Relaxed crystal structures

Sr2InTaO6 (P21/c), relaxed in PBE:
{"group": "P2_1/c", "cell": {"a": 5.775, "b": 5.83, "c": 10.012, "beta": 125.14}, "sites": [["Sr", "4e", 0.2564, 0.0328, 0.7494], ["In", "2a", 0, 0, 0], ["Ta", "2d", 0.5, 0, 0.5], ["O", "4e", 0.188, 0.0191, 0.2614], ["O", "4e", 0.2627, 0.7038, 0.037], ["O", "4e", 0.3384, 0.2256, 0.0404]]}

Sr2ScTaO6 (P21/c), relaxed in PBE:
{"group": "P2_1/c", "cell": {"a": 5.736, "b": 5.751, "c": 9.926, "beta": 125.25}, "sites": [["Sr", "4e", 0.2546, 0.0224, 0.7499], ["Sc", "2a", 0, 0, 0], ["Ta", "2d", 0.5, 0, 0.5], ["O", "4e", 0.1947, 0.0114, 0.2569], ["O", "4e", 0.2616, 0.716, 0.0321], ["O", "4e", 0.3181, 0.2286, 0.0331]]}

SrTa2O6 (Aea2), relaxed in PBE:
{"group": "Aea2", "cell": {"a": 6.007, "b": 15.607, "c": 5.321}, "sites": [["Sr", "4a", 0, 0, 0.735], ["Ta", "8b", 0.0672, 0.1683, 0.2937], ["O", "8b", 0.8557, 0.0915, 0.3748], ["O", "8b", 0.1924, 0.1067, 0.0055], ["O", "8b", 0.9021, 0.2558, 0.1084]]}

SrZr(BO3)2 (R-3), relaxed in PBE:
{"group": "R-3", "cell": {"a": 5.077, "c": 16.892}, "sites": [["Sr", "3a", 0, 0, 0], ["Zr", "3b", 0, 0, 0.5], ["B", "6c", 0, 0, 0.2394], ["O", "18f", 0.2403, 0.9442, 0.2408]]}

SrTa2O6 (Pbam), relaxed in PBE:
{"group": "Pbam", "cell": {"a": 5.824, "b": 10.887, "c": 3.906}, "sites": [["Sr", "2a", 0, 0, 0], ["Ta", "4h", 0.0476, 0.355, 0.5], ["O", "4g", 0.0895, 0.3615, 0], ["O", "4h", 0.1142, 0.7964, 0.5], ["O", "4h", 0.2146, 0.5343, 0.5]]}

SrTa2O6 (C2/c), no spin, relaxed in PBE:
{"group": "I2/a", "cell": {"a": 7.703, "b": 5.668, "c": 11.249, "beta": 86.24}, "sites": [["Sr", "4e", 0.25, 0.5434, 0], ["Ta", "8f", -0.0037, 0.0144, 0.1436], ["O", "8f", 0.0316, 0.2192, 0.9842], ["O", "8f", 0.0509, 0.327, 0.2137], ["O", "8f", 0.244, 0.9125, 0.1401]]}

SrTa2O6 (P4/mmm), relaxed in PBE:
{"group": "P4/mmm", "cell": {"a": 3.964, "c": 8.022}, "sites": [["Sr", "1a", 0, 0, 0], ["Ta", "2h", 0.5, 0.5, 0.2604], ["O", "1c", 0.5, 0.5, 0], ["O", "1d", 0.5, 0.5, 0.5], ["O", "4i", 0, 0.5, 0.2341]]}
